Relaxed crystal structures

KCdP (P-6m2), relaxed in r2SCAN:
{"group": "P-6m2", "cell": {"a": 4.379, "c": 5.096}, "sites": [["K", "1a", 0, 0, 0], ["Cd", "1d", "1/3", "2/3", 0.5], ["P", "1f", "2/3", "1/3", 0.5]]}

KCdP (P4/nmm), relaxed in r2SCAN:
{"group": "P4/nmm", "origin": 2, "cell": {"a": 4.473, "c": 7.738}, "sites": [["Cd", "2a", 0.75, 0.25, 0], ["P", "2c", 0.25, 0.25, 0.2019], ["K", "2c", 0.25, 0.25, 0.6475]]}

CsCdP (P-6m2), relaxed in r2SCAN:
{"group": "P-6m2", "cell": {"a": 4.427, "c": 5.787}, "sites": [["Cs", "1a", 0, 0, 0], ["Cd", "1d", "1/3", "2/3", 0.5], ["P", "1f", "2/3", "1/3", 0.5]]}

NaCdP (F-43m), relaxed in r2SCAN:
{"group": "F-43m", "cell": {"a": 6.378}, "sites": [["Cd", "4a", 0, 0, 0], ["Na", "4b", 0.5, 0.5, 0.5], ["P", "4c", 0.25, 0.25, 0.25]]}

KZnP (P-6m2), relaxed in r2SCAN:
{"group": "P-6m2", "cell": {"a": 4.052, "c": 5.117}, "sites": [["K", "1a", 0, 0, 0], ["Zn", "1d", "1/3", "2/3", 0.5], ["P", "1f", "2/3", "1/3", 0.5]]}

AsP (P213), relaxed in r2SCAN:
{"group": "P2_13", "cell": {"a": 5.587}, "sites": [["P", "4a", 0.2036, 0.2036, 0.2036], ["As", "4a", 0.7119, 0.7119, 0.7119]]}

MgP4 (P21/c), relaxed in PBE:
{"group": "P2_1/c", "cell": {"a": 5.19, "b": 5.124, "c": 7.602, "beta": 98.57}, "sites": [["Mg", "2a", 0, 0, 0], ["P", "4e", 0.7477, 0.2079, 0.2463], ["P", "4e", 0.3966, 0.3912, 0.0994]]}

AsP (P213), relaxed in PBE:
{"group": "P2_13", "cell": {"a": 5.595}, "sites": [["P", "4a", 0.2073, 0.2073, 0.2073], ["As", "4a", 0.7136, 0.7136, 0.7136]]}

MgAgP (F-43m), relaxed in r2SCAN:
{"group": "F-43m", "cell": {"a": 6.103}, "sites": [["Ag", "4a", 0, 0, 0], ["Mg", "4b", 0.5, 0.5, 0.5], ["P", "4c", 0.25, 0.25, 0.25]]}
